Relaxed structures from a DFT study of interstitial H in amorphous In-Ga-Zn oxide (In:Ga:Zn = 3:1:2)

They can include metastable forms and reference structures, such as a clean host or a free molecule. Learned potentials proposed many of the starting structures, and made any amorphous part.

A periodic cell (Ga12HIn36O96Zn24, charge +1), relaxed in HSE06:
169
Lattice="13.0138 0 0 0 13.0138 0 0 0 13.0138" pbc="T T T"
Zn 7.357 7.487 0.027
O 12.084 2.76 0.061
O 3.355 3.431 0.341
In 8.589 4.289 0.276
In 5.354 4.305 0.395
O 4.912 9.475 0.386
O 10.799 0.102 0.454
O 7.626 12.983 0.475
O 1.932 8.122 0.638
Zn 10.447 9.135 0.679
O 4.78 12.637 0.701
In 1.388 10.097 0.956
O 6.95 3.09 1.188
Zn 12.005 11.815 1.288
Ga 9.259 12.619 1.268
O 12.419 5.059 1.414
In 1.093 6.354 1.403
O 9.649 10.794 1.393
Zn 3.072 0.013 1.541
Zn 10.759 6.052 1.534
Ga 12.336 3.232 1.831
O 4.64 7.129 1.811
O 7.385 8.277 1.761
O 12.491 9.958 1.908
Zn 6.249 12.681 1.922
O 9.083 5.192 2.196
O 10.396 7.801 2.238
O 2.566 11.224 2.24
In 2.763 3.282 2.317
In 5.473 8.984 2.274
Zn 8.255 10.021 2.351
O 0.846 2.588 2.503
O 4.87 4.296 2.573
O 2.413 5.292 2.594
O 6.503 10.886 2.69
O 10.936 2.761 2.905
O 12.551 12.799 2.918
O 9.238 0.198 3.031
O 3.137 1.297 3.071
O 0.447 7.057 3.243
In 8.41 7.184 3.227
In 6.325 3.007 3.274
Ga 4.755 6.049 3.286
In 12.107 8.554 3.388
O 6.164 0.865 3.476
Zn 1.089 0.969 3.556
In 11.066 0.896 3.831
In 9.72 4.126 3.95
O 6.429 6.495 4.041
O 8.278 9.212 4.143
O 4.551 9.363 4.076
In 2.845 10.732 4.246
O 8.04 2.982 4.336
O 0.757 9.734 4.447
Zn 12.838 11.467 4.369
In 1.692 5.985 4.503
In 8.033 0.791 4.665
In 4.351 0.84 4.761
O 9.018 5.999 4.837
O 3.729 6.498 4.766
In 6.348 10.581 4.76
O 1.571 12.354 4.852
O 4.978 2.838 5.138
O 11.456 4.714 5.081
O 11.05 8.386 5.145
O 12.985 1.484 5.235
O 11.078 11.735 5.223
O 1.535 4.133 5.334
In 9.714 10.134 5.332
O 4.537 11.825 5.307
O 7.959 11.689 5.506
O 9.9 1.476 5.603
Zn 7.226 5.942 5.718
In 4.438 8.122 5.868
Zn 3.187 3.398 5.95
In 12.723 3.385 6.083
In 10.635 6.432 6.053
Ga 1.059 9.036 6.112
O 2.904 1.457 6.222
O 1.176 7.2 6.224
O 2.874 9.635 6.204
Ga 1.326 0.454 6.357
O 6.93 0.98 6.434
O 6.161 9.299 6.392
In 10.909 0.151 6.861
O 6.593 4.583 6.963
In 5.974 2.641 7.056
O 9.333 9.406 7.197
Zn 9.649 2.773 7.265
O 9.853 4.738 7.38
O 7.745 6.908 7.396
In 3.919 11.208 7.361
O 12.836 12.947 7.434
Ga 7.616 8.712 7.451
O 13.009 9.573 7.464
In 7.417 12.263 7.49
O 3.639 4.265 7.628
O 11.516 2.226 7.709
Ga 0.408 6.536 7.745
O 0.078 4.694 7.827
O 11.642 7.023 7.814
O 4.531 7.338 7.787
O 2.3 12.414 7.764
Zn 5.064 5.527 7.874
O 9.363 12.458 8.022
Zn 11.101 9.093 8.139
O 5.588 11.978 8.342
In 0.428 11.322 8.426
O 1.315 2.229 8.476
Zn 2.996 1.171 8.633
In 8.002 5.065 8.569
O 4.925 1.919 8.692
O 8.255 2.837 8.682
In 1.99 4.178 8.82
In 11.172 4.939 9.026
O 7.173 9.594 9.013
O 3.58 9.903 9.022
O 1.705 6.398 9.114
Zn 3.186 7.682 9.057
Ga 12.642 1.954 9.216
H 9.594 7.471 9.223
O 11.55 10.744 9.468
O 6.036 4.988 9.6
O 9.939 8.281 9.645
Zn 10.017 11.982 9.797
Zn 5.323 0.228 9.885
Zn 5.029 3.35 10.026
O 9.396 5.712 9.951
In 5.399 9.5 10.059
Ga 8.521 1.886 10.24
O 1.278 11.257 10.222
O 10.065 0.883 10.303
O 11.941 3.373 10.261
O 3.426 0.641 10.58
O 7.091 0.733 10.635
O 12.878 0.759 10.636
O 3.011 3.516 10.577
O 12.111 6.077 10.593
O 0.994 8.78 10.591
Ga 2.491 9.864 10.629
In 8.353 9.217 10.713
Zn 0.779 6.976 10.931
O 3.708 8.33 10.9
Zn 6.025 6.186 11.06
O 8.936 11.102 11.127
O 6.549 8.059 11.223
In 12.477 10.08 11.212
O 5.663 11.246 11.23
In 10.409 7.018 11.398
In 1.533 12.782 11.558
Zn 7.434 12.107 11.67
In 11.255 1.33 11.89
O 5.324 2.627 11.883
O 8.659 2.685 11.946
Ga 3.505 2.001 11.97
Zn 2.756 4.772 12.002
In 12.249 4.537 12.077
O 4.376 5.836 12.199
O 2.805 10.821 12.242
O 11.662 8.554 12.295
O 1.114 5.641 12.353
O 9.033 8.213 12.429
Zn 6.996 1.736 12.637
O 10.342 5.358 12.716
Ga 4.57 11.142 12.723
O 0.181 11.406 12.729
O 7.011 5.565 12.755
In 3.849 7.731 12.929
O 2.313 0.968 13.011

A periodic cell (Ga12HIn36O96Zn24, charge +1), relaxed in r2SCAN:
169
Lattice="13.0138 0 0 0 13.0138 0 0 0 13.0138" pbc="T T T"
O 2.107 0.755 0.112
O 12.254 2.864 0.068
In 8.555 4.426 0.297
O 10.808 0.147 0.426
O 3.365 3.134 0.393
In 5.321 4.239 0.428
O 4.667 9.632 0.435
O 7.617 12.992 0.5
O 1.902 8.135 0.585
O 4.613 12.893 0.599
In 1.326 10.05 0.967
Zn 10.698 9.348 1.151
O 6.989 3.139 1.259
In 1.07 6.398 1.314
Zn 12.139 11.981 1.284
Ga 9.273 12.689 1.296
O 12.373 5.165 1.415
O 9.541 10.857 1.401
Zn 10.741 6.214 1.521
O 4.652 7.16 1.736
O 7.392 8.363 1.661
Zn 2.805 12.94 1.696
Ga 12.374 3.345 1.85
Zn 6.144 12.755 1.864
O 12.418 10.009 2.051
O 9.048 5.334 2.175
In 5.414 9.04 2.212
O 2.531 11.131 2.284
In 2.731 3.259 2.355
Zn 8.166 10.101 2.385
O 2.391 5.306 2.487
O 10.37 7.868 2.459
O 4.809 4.288 2.589
O 6.397 10.96 2.641
O 0.787 2.679 2.725
O 10.841 2.87 2.729
O 12.628 12.854 2.919
O 9.248 0.304 3.021
O 3.149 1.266 3.049
Ga 4.714 6.071 3.202
O 0.424 7.145 3.172
In 8.336 7.235 3.21
In 6.309 3.048 3.309
O 6.173 0.888 3.44
In 12.086 8.573 3.647
In 11.077 1.037 3.703
Zn 1.165 1.092 3.891
In 9.71 4.191 3.905
O 6.37 6.537 4.011
O 4.538 9.329 4.073
O 8.141 9.261 4.202
In 2.864 10.722 4.317
O 8.022 3.062 4.377
In 1.635 6.002 4.369
Zn 12.834 11.506 4.371
O 0.725 9.727 4.554
In 8.029 0.86 4.687
O 3.687 6.429 4.701
In 6.317 10.609 4.747
In 4.394 0.83 4.754
O 8.97 5.998 4.79
O 11.457 4.799 5.039
O 1.576 12.286 4.952
O 12.601 1.476 5.149
O 5.007 2.823 5.168
O 1.51 4.219 5.334
O 11.095 11.662 5.255
O 4.568 11.817 5.303
O 10.891 8.433 5.373
O 7.978 11.752 5.383
In 9.618 10.18 5.487
O 9.847 1.556 5.614
Zn 7.186 5.831 5.619
O 2.584 1.584 5.696
Zn 3.199 3.451 5.798
In 4.352 8.041 5.811
In 12.68 3.38 5.99
In 10.487 6.424 6.142
O 1.245 7.222 6.121
Ga 1.123 9.067 6.213
O 2.922 9.625 6.299
O 6.807 0.898 6.441
O 5.881 9.437 6.521
Ga 1.718 0.245 6.581
In 11.183 0.285 6.67
O 6.637 4.577 6.957
In 5.965 2.62 7.164
O 7.934 6.936 7.163
Zn 9.657 2.71 7.287
O 9.907 4.692 7.387
Ga 7.263 8.59 7.442
O 8.65 9.92 7.378
In 7.631 12.236 7.441
O 0.088 12.855 7.373
O 3.787 4.047 7.529
Ga 0.617 6.264 7.526
In 4.223 11.007 7.49
O 0.105 9.566 7.596
O 11.593 2.187 7.739
O 4.65 7.231 7.718
O 2.988 12.631 7.749
O 0.199 4.483 7.777
O 11.854 6.778 7.77
Zn 5.07 5.407 7.893
O 9.587 12.639 7.922
O 1.466 2.047 8.534
In 8.041 5.099 8.534
O 8.187 2.855 8.633
O 5.958 11.665 8.561
In 0.146 11.325 8.662
O 5.032 1.794 8.843
In 2.115 4.058 8.754
Zn 12.202 8.388 8.807
O 1.815 6.314 8.947
In 11.28 4.951 9.029
Zn 3.112 1.11 9.066
Zn 3.388 7.586 9.07
Ga 12.747 1.979 9.232
O 3.803 9.698 9.22
O 7.209 8.78 9.287
In 9.085 9.771 9.466
O 6.049 4.907 9.613
O 11.478 11.178 9.797
Zn 10.074 12.499 9.803
Zn 5.52 0.131 9.93
O 9.448 5.611 9.94
O 10.668 8.607 9.879
O 1.701 11.405 9.9
Zn 5.049 3.23 10.194
O 10.16 1.294 10.296
Ga 8.492 2.073 10.277
O 12.137 3.443 10.27
In 5.63 9.61 10.269
O 3.116 3.541 10.449
O 0.511 8.943 10.376
O 12.892 0.724 10.627
O 12.164 6.226 10.583
Ga 2.291 9.766 10.552
O 7.232 0.76 10.69
Zn 1.011 6.998 10.833
H 7.886 7.944 10.817
O 8.909 11.268 10.793
O 3.627 0.462 10.866
O 2.854 7.961 10.913
Zn 5.782 6.032 11.09
In 10.251 7.057 11.278
In 11.932 9.932 11.386
O 5.7 11.355 11.378
In 1.479 12.64 11.544
O 5.657 7.921 11.556
O 8.438 8.117 11.6
Zn 7.521 12.101 11.729
In 11.365 1.458 11.93
O 5.4 2.502 12.022
O 8.643 2.819 11.989
Zn 2.669 4.45 12.035
In 12.253 4.684 12.076
O 2.662 10.759 12.194
O 1.168 5.597 12.317
O 4.211 5.639 12.298
Ga 3.791 1.473 12.465
O 11.29 8.437 12.625
Zn 7.109 1.769 12.721
O 10.314 5.495 12.716
O 6.922 5.609 12.746
O 0.05 11.265 12.685
Ga 4.393 11.271 12.705
In 3.845 7.702 12.804
Zn 7.127 7.585 12.953

A periodic cell (Ga12HIn36O96Zn24, charge +1), relaxed in HSE06:
169
Lattice="13.0138 0 0 0 13.0138 0 0 0 13.0138" pbc="T T T"
O 12.176 2.901 0.046
O 2.132 0.739 0.091
In 8.546 4.436 0.304
O 3.365 3.121 0.393
In 5.311 4.223 0.438
O 10.819 0.126 0.461
O 4.656 9.628 0.451
O 7.633 12.988 0.499
O 1.896 8.123 0.594
O 4.624 12.877 0.6
In 1.337 10.037 0.969
Zn 10.698 9.342 1.16
O 6.974 3.143 1.261
In 1.057 6.389 1.31
Zn 12.132 11.943 1.319
Ga 9.273 12.682 1.316
O 12.357 5.177 1.403
O 9.55 10.859 1.442
Zn 10.723 6.218 1.509
O 4.661 7.174 1.749
O 7.392 8.355 1.685
Zn 2.826 12.929 1.681
Ga 12.348 3.36 1.827
Zn 6.164 12.743 1.864
O 12.434 9.981 2.049
O 9.046 5.335 2.178
In 5.418 9.047 2.216
In 2.699 3.255 2.334
O 2.52 11.124 2.286
Zn 8.169 10.088 2.41
O 2.369 5.288 2.46
O 10.372 7.867 2.466
O 0.765 2.643 2.642
O 4.807 4.286 2.592
O 10.838 2.883 2.737
O 6.404 10.952 2.656
O 9.25 0.316 3.034
O 3.115 1.271 3.039
O 12.586 12.84 2.954
Ga 4.757 6.071 3.198
O 0.43 7.131 3.176
In 8.344 7.236 3.231
In 6.301 3.035 3.299
O 6.167 0.888 3.44
In 12.099 8.559 3.642
In 11.068 1.065 3.709
Zn 1.126 1.076 3.848
In 9.694 4.194 3.896
O 6.404 6.501 4.006
O 4.547 9.34 4.073
O 8.15 9.257 4.227
O 8.021 3.057 4.343
In 1.671 6.005 4.348
In 2.867 10.721 4.311
Zn 12.817 11.503 4.413
O 0.713 9.721 4.565
In 4.363 0.827 4.712
In 8.035 0.87 4.689
O 3.703 6.46 4.669
O 8.99 6.004 4.804
In 6.312 10.621 4.757
O 1.583 12.28 4.924
O 11.45 4.768 5.027
O 12.605 1.49 5.138
O 4.995 2.799 5.147
O 1.513 4.188 5.226
O 11.084 11.62 5.311
O 4.563 11.832 5.285
O 10.904 8.409 5.36
O 7.96 11.752 5.399
In 9.614 10.151 5.516
O 9.862 1.549 5.612
Zn 7.201 5.817 5.636
O 2.607 1.562 5.721
Zn 3.177 3.436 5.795
In 4.336 8.056 5.807
In 12.706 3.381 5.962
In 10.548 6.397 6.107
O 1.268 7.211 6.112
Ga 1.13 9.054 6.208
O 2.922 9.635 6.285
O 6.885 0.956 6.46
O 5.859 9.45 6.521
Ga 1.722 0.213 6.554
In 11.178 0.276 6.677
O 6.642 4.539 6.965
In 5.914 2.619 7.12
O 7.822 6.918 7.198
Zn 9.693 2.723 7.311
O 0.091 12.813 7.327
O 9.924 4.72 7.384
O 8.648 9.876 7.384
In 7.639 12.275 7.435
O 3.764 4.081 7.503
Ga 0.639 6.264 7.521
Ga 7.226 8.593 7.454
In 4.237 11.008 7.494
O 0.149 9.543 7.619
O 11.607 2.158 7.746
O 0.244 4.48 7.717
O 4.604 7.224 7.693
O 2.959 12.588 7.748
O 11.88 6.775 7.758
Zn 5.086 5.412 7.885
O 9.591 12.621 7.926
In 8.04 5.094 8.54
O 5.958 11.729 8.517
O 1.463 2.054 8.563
In 0.18 11.317 8.641
O 8.272 2.893 8.69
In 2.119 4.053 8.748
O 5.017 1.818 8.812
Zn 12.193 8.388 8.814
Zn 3.101 1.086 9.049
In 11.268 5.002 9.022
O 1.801 6.315 8.959
Zn 3.363 7.592 9.06
O 3.808 9.706 9.224
Ga 12.745 2.013 9.253
O 7.166 8.814 9.293
In 9.04 9.76 9.472
O 6.045 4.923 9.613
O 11.557 11.23 9.829
Zn 10.095 12.488 9.797
Zn 5.538 0.166 9.905
O 9.448 5.674 9.909
O 10.657 8.653 9.869
O 1.692 11.403 9.921
Zn 5.04 3.237 10.182
O 12.149 3.512 10.225
Ga 8.528 2.08 10.31
In 5.592 9.569 10.316
O 10.175 1.269 10.362
O 3.12 3.588 10.441
O 0.52 8.942 10.395
O 12.143 6.26 10.584
Ga 2.292 9.767 10.564
O 7.242 0.776 10.695
O 12.927 0.784 10.67
O 3.653 0.469 10.848
Zn 1.013 7 10.842
H 7.857 7.933 10.823
O 8.92 11.264 10.777
O 2.873 7.972 10.922
Zn 5.774 6.01 11.119
In 10.242 7.092 11.268
In 11.952 9.95 11.379
O 5.714 11.318 11.385
O 5.65 7.904 11.587
O 8.417 8.114 11.593
In 1.473 12.629 11.551
Zn 7.525 12.103 11.71
In 11.391 1.405 11.973
O 5.393 2.506 12.02
O 8.631 2.841 12.008
Zn 2.664 4.454 12.046
In 12.22 4.704 12.051
O 2.675 10.757 12.195
O 1.141 5.587 12.315
O 4.206 5.637 12.336
Ga 3.798 1.468 12.447
O 11.258 8.483 12.598
Zn 7.11 1.774 12.72
O 10.289 5.523 12.7
O 0.068 11.257 12.706
Ga 4.403 11.262 12.703
O 6.912 5.6 12.768
In 3.841 7.695 12.825
Zn 7.129 7.574 12.973

A periodic cell (Ga12HIn36O96Zn24, charge +1), relaxed in r2SCAN:
169
Lattice="13.0138 0 0 0 13.0138 0 0 0 13.0138" pbc="T T T"
O 12.224 2.775 0.047
Zn 7.279 7.477 0.031
O 2.132 0.756 0.171
O 3.336 3.171 0.299
In 8.624 4.301 0.294
O 10.755 0.131 0.435
In 5.355 4.211 0.354
O 4.833 9.62 0.389
O 7.568 12.944 0.459
O 1.993 8.118 0.564
O 4.651 12.901 0.571
Zn 10.255 9.073 0.717
In 1.34 10.033 0.939
O 7.018 3.062 1.203
Zn 11.997 11.837 1.203
Ga 9.219 12.617 1.242
In 1.115 6.398 1.311
O 12.426 5.113 1.384
O 9.58 10.786 1.38
Zn 10.778 6.139 1.504
Zn 2.872 12.888 1.709
Ga 12.352 3.29 1.814
O 4.633 7.187 1.78
O 7.349 8.322 1.766
Zn 6.158 12.722 1.858
O 12.544 10.128 2.119
O 9.092 5.269 2.181
In 5.402 9.068 2.246
In 2.737 3.265 2.284
O 10.316 7.834 2.312
O 2.65 11.064 2.266
Zn 8.189 10.065 2.392
O 4.78 4.241 2.46
O 2.436 5.33 2.55
O 0.805 2.699 2.662
O 10.835 2.808 2.729
O 6.433 10.968 2.687
O 12.597 12.883 2.779
O 9.167 0.272 2.98
O 3.125 1.273 3.053
O 0.412 7.12 3.15
In 6.283 3.027 3.206
Ga 4.625 6.008 3.176
In 8.31 7.178 3.246
O 6.168 0.892 3.419
In 12.048 8.58 3.444
In 11.041 0.941 3.677
Zn 1.053 1.026 3.653
In 9.754 4.167 3.892
O 6.381 6.215 3.886
O 4.61 9.33 4.142
Zn 12.842 11.434 4.126
O 8.194 9.269 4.199
In 2.848 10.686 4.316
O 7.917 3.267 4.422
In 1.612 6.042 4.436
O 0.77 9.726 4.508
In 4.393 0.833 4.729
In 7.989 0.85 4.658
O 3.686 6.474 4.725
In 6.365 10.585 4.798
O 1.566 12.358 4.804
O 8.91 5.994 4.867
O 4.952 2.921 5.022
O 11.446 4.789 5.023
O 12.638 1.49 5.104
O 11.093 11.755 5.072
O 10.961 8.418 5.215
O 1.456 4.205 5.327
Zn 7.168 5.122 5.258
O 4.56 11.809 5.33
In 9.689 10.211 5.386
O 9.8 1.572 5.541
O 7.959 11.773 5.507
Zn 3.149 3.476 5.684
In 4.446 8.054 5.869
O 2.819 1.559 5.95
In 12.657 3.384 6.027
In 10.518 6.422 6.078
O 1.119 7.221 6.178
Ga 1.05 9.066 6.179
O 6.708 1.063 6.341
O 2.895 9.604 6.275
Ga 1.575 0.31 6.422
O 6.189 9.269 6.473
In 11.12 0.265 6.631
O 6.615 4.59 6.981
In 5.671 2.697 7.082
Zn 9.645 2.684 7.259
O 9.307 9.58 7.336
O 13.011 12.882 7.311
O 3.78 4.128 7.426
O 9.853 4.653 7.377
In 4.085 11.147 7.436
Ga 7.625 8.803 7.531
O 12.971 9.556 7.536
In 7.515 12.511 7.483
O 11.569 2.207 7.679
Ga 0.376 6.543 7.703
O 8.233 7.022 7.711
O 0.085 4.686 7.782
O 11.591 6.981 7.803
O 4.607 7.275 7.782
O 2.583 12.513 7.779
Zn 5.064 5.476 7.927
O 9.506 12.669 7.879
Zn 11.115 8.989 8.141
H 8.889 7.114 8.431
O 5.796 11.898 8.396
O 1.358 2.18 8.485
In 0.389 11.325 8.524
In 2.053 4.185 8.615
In 8.002 4.891 8.606
O 8.24 2.751 8.658
O 4.871 1.804 8.774
Zn 2.942 1.122 8.976
In 11.187 4.951 9.015
O 1.724 6.467 9
Zn 3.207 7.745 8.97
O 3.702 9.817 9.038
Ga 12.671 1.98 9.229
O 7.165 9.247 9.26
O 6.036 4.848 9.609
O 11.639 11.04 9.581
Zn 10.114 12.193 9.68
Zn 5.364 0.139 9.908
O 9.38 5.715 9.927
O 10.505 8.643 9.973
O 1.648 11.417 10.044
O 10.143 1.028 10.229
Zn 4.952 3.208 10.152
Ga 8.537 1.89 10.25
O 11.935 3.38 10.259
O 3.072 3.713 10.315
In 5.376 9.397 10.279
O 7.14 0.713 10.606
O 12.875 0.774 10.644
O 12.155 6.102 10.557
O 0.816 8.859 10.551
In 8.692 9.399 10.606
Ga 2.388 9.846 10.648
O 3.534 0.546 10.813
Zn 0.874 6.989 10.856
O 3.449 8.268 10.895
Zn 5.928 6.024 11.073
O 9.033 11.32 11.063
In 12.102 9.831 11.212
In 10.381 6.996 11.34
O 5.629 11.284 11.255
O 6.021 7.869 11.58
In 1.385 12.679 11.627
Zn 7.418 12.089 11.651
In 11.239 1.417 11.897
O 5.39 2.485 11.973
O 8.749 2.654 11.975
Zn 2.713 4.532 11.956
In 12.297 4.58 12.055
O 1.177 5.622 12.287
O 4.295 5.668 12.254
O 8.904 8.244 12.321
O 2.7 10.822 12.291
Ga 3.759 1.475 12.445
O 11.64 8.361 12.606
O 0.036 11.226 12.637
Zn 7.095 1.714 12.661
O 10.356 5.37 12.704
O 7.017 5.515 12.745
Ga 4.452 11.261 12.704
In 3.971 7.693 12.843

A periodic cell (Ga12HIn36O96Zn24, charge +1), relaxed in HSE06:
169
Lattice="13.0138 0 0 0 13.0138 0 0 0 13.0138" pbc="T T T"
O 12.212 2.799 0.034
Zn 7.274 7.506 0.018
O 2.139 0.735 0.103
O 3.324 3.168 0.311
In 8.593 4.336 0.309
In 5.328 4.219 0.393
O 4.761 9.623 0.428
O 10.79 0.103 0.467
O 1.98 8.106 0.548
O 7.583 12.966 0.492
O 4.654 12.882 0.567
Zn 10.224 9.067 0.72
In 1.355 10.017 0.932
O 6.976 3.088 1.238
Zn 12.061 11.838 1.246
In 1.099 6.391 1.294
Ga 9.235 12.608 1.255
O 12.412 5.115 1.367
O 9.543 10.777 1.375
Zn 10.766 6.144 1.485
Zn 2.841 12.877 1.662
Ga 12.355 3.298 1.805
O 4.623 7.187 1.784
O 7.337 8.317 1.774
Zn 6.153 12.716 1.871
O 12.545 10.078 2.076
O 9.09 5.27 2.176
In 2.705 3.265 2.273
O 10.303 7.833 2.313
In 5.391 9.058 2.252
O 2.614 11.064 2.265
Zn 8.166 10.06 2.405
O 4.761 4.235 2.514
O 2.396 5.314 2.521
O 0.789 2.676 2.664
O 10.833 2.812 2.708
O 6.414 10.954 2.701
O 12.613 12.875 2.837
O 9.193 0.266 2.992
O 3.149 1.27 2.968
O 0.402 7.113 3.132
In 6.253 2.99 3.225
Ga 4.66 6.021 3.185
In 8.311 7.185 3.25
In 12.051 8.576 3.433
O 6.169 0.874 3.453
In 11.054 0.965 3.66
Zn 1.097 1.074 3.786
In 9.733 4.147 3.862
O 6.395 6.23 3.902
O 4.59 9.341 4.141
O 8.191 9.261 4.207
Zn 12.839 11.447 4.192
In 2.833 10.669 4.31
O 7.9 3.273 4.402
In 1.623 6.06 4.406
O 0.743 9.707 4.509
In 4.302 0.815 4.677
In 8.01 0.827 4.663
O 3.68 6.505 4.696
O 8.926 5.984 4.844
In 6.353 10.592 4.802
O 1.571 12.289 4.855
O 11.423 4.732 5.003
O 12.576 1.482 5.124
O 4.926 2.821 5.083
O 11.091 11.702 5.132
O 10.956 8.379 5.196
O 1.438 4.248 5.309
Zn 7.194 5.118 5.258
O 4.56 11.829 5.314
In 9.686 10.175 5.392
O 9.811 1.552 5.54
O 7.957 11.75 5.508
O 2.544 1.59 5.639
Zn 3.111 3.46 5.734
In 4.402 8.077 5.866
In 12.673 3.38 6.012
In 10.544 6.368 6.03
O 1.131 7.24 6.165
Ga 1.024 9.081 6.188
O 2.87 9.633 6.285
O 6.887 1.103 6.412
Ga 1.615 0.255 6.467
O 6.151 9.284 6.471
In 11.172 0.269 6.615
O 6.624 4.562 6.976
In 5.744 2.663 7.072
Zn 9.666 2.664 7.271
O 9.272 9.523 7.318
O 0.046 12.807 7.33
O 3.747 4.124 7.437
O 9.861 4.645 7.373
In 4.14 11.166 7.447
Ga 7.575 8.778 7.527
O 12.9 9.54 7.53
In 7.596 12.491 7.482
O 11.601 2.178 7.684
Ga 0.4 6.515 7.664
O 8.147 6.996 7.711
O 4.577 7.242 7.735
O 2.84 12.709 7.711
O 0.102 4.671 7.765
O 11.605 6.925 7.751
Zn 5.071 5.449 7.902
O 9.577 12.653 7.894
Zn 11.063 8.854 8.078
H 8.808 7.074 8.423
O 5.869 11.915 8.385
O 1.386 2.198 8.486
In 2.05 4.201 8.64
In 8.005 4.877 8.607
In 0.241 11.258 8.594
O 8.296 2.772 8.711
O 4.933 1.861 8.776
Zn 2.991 1.195 9.018
In 11.189 4.969 8.999
O 1.713 6.468 8.991
Zn 3.236 7.718 8.973
O 3.763 9.819 9.024
Ga 12.704 2.013 9.232
O 7.165 9.209 9.27
O 6.047 4.883 9.606
Zn 10.084 12.253 9.735
O 11.644 11.153 9.805
Zn 5.423 0.183 9.871
O 9.385 5.763 9.876
O 1.715 11.445 9.907
O 10.537 8.667 9.951
Zn 4.971 3.246 10.167
O 11.982 3.429 10.226
O 10.156 1.071 10.333
Ga 8.553 1.933 10.316
O 3.074 3.722 10.322
In 5.393 9.394 10.298
O 12.131 6.125 10.549
O 0.813 8.901 10.534
O 7.157 0.744 10.649
O 12.941 0.806 10.644
In 8.728 9.424 10.553
Ga 2.406 9.863 10.584
O 3.596 0.554 10.802
Zn 0.855 7.009 10.832
O 3.434 8.27 10.876
Zn 5.915 6.016 11.107
O 8.982 11.327 11.051
In 10.36 7.008 11.317
In 12.111 9.815 11.279
O 5.653 11.246 11.281
O 5.965 7.871 11.611
In 1.434 12.637 11.562
Zn 7.401 12.111 11.687
In 11.351 1.34 11.937
O 5.373 2.514 11.996
O 8.664 2.732 12.002
Zn 2.698 4.528 11.971
In 12.267 4.597 12.039
O 2.712 10.828 12.22
O 1.15 5.622 12.27
O 4.277 5.665 12.284
O 8.885 8.262 12.266
Ga 3.766 1.478 12.437
O 11.605 8.344 12.607
O 0.089 11.231 12.648
Zn 7.076 1.739 12.693
O 10.331 5.389 12.683
Ga 4.451 11.254 12.693
O 6.987 5.533 12.778
In 3.957 7.697 12.837
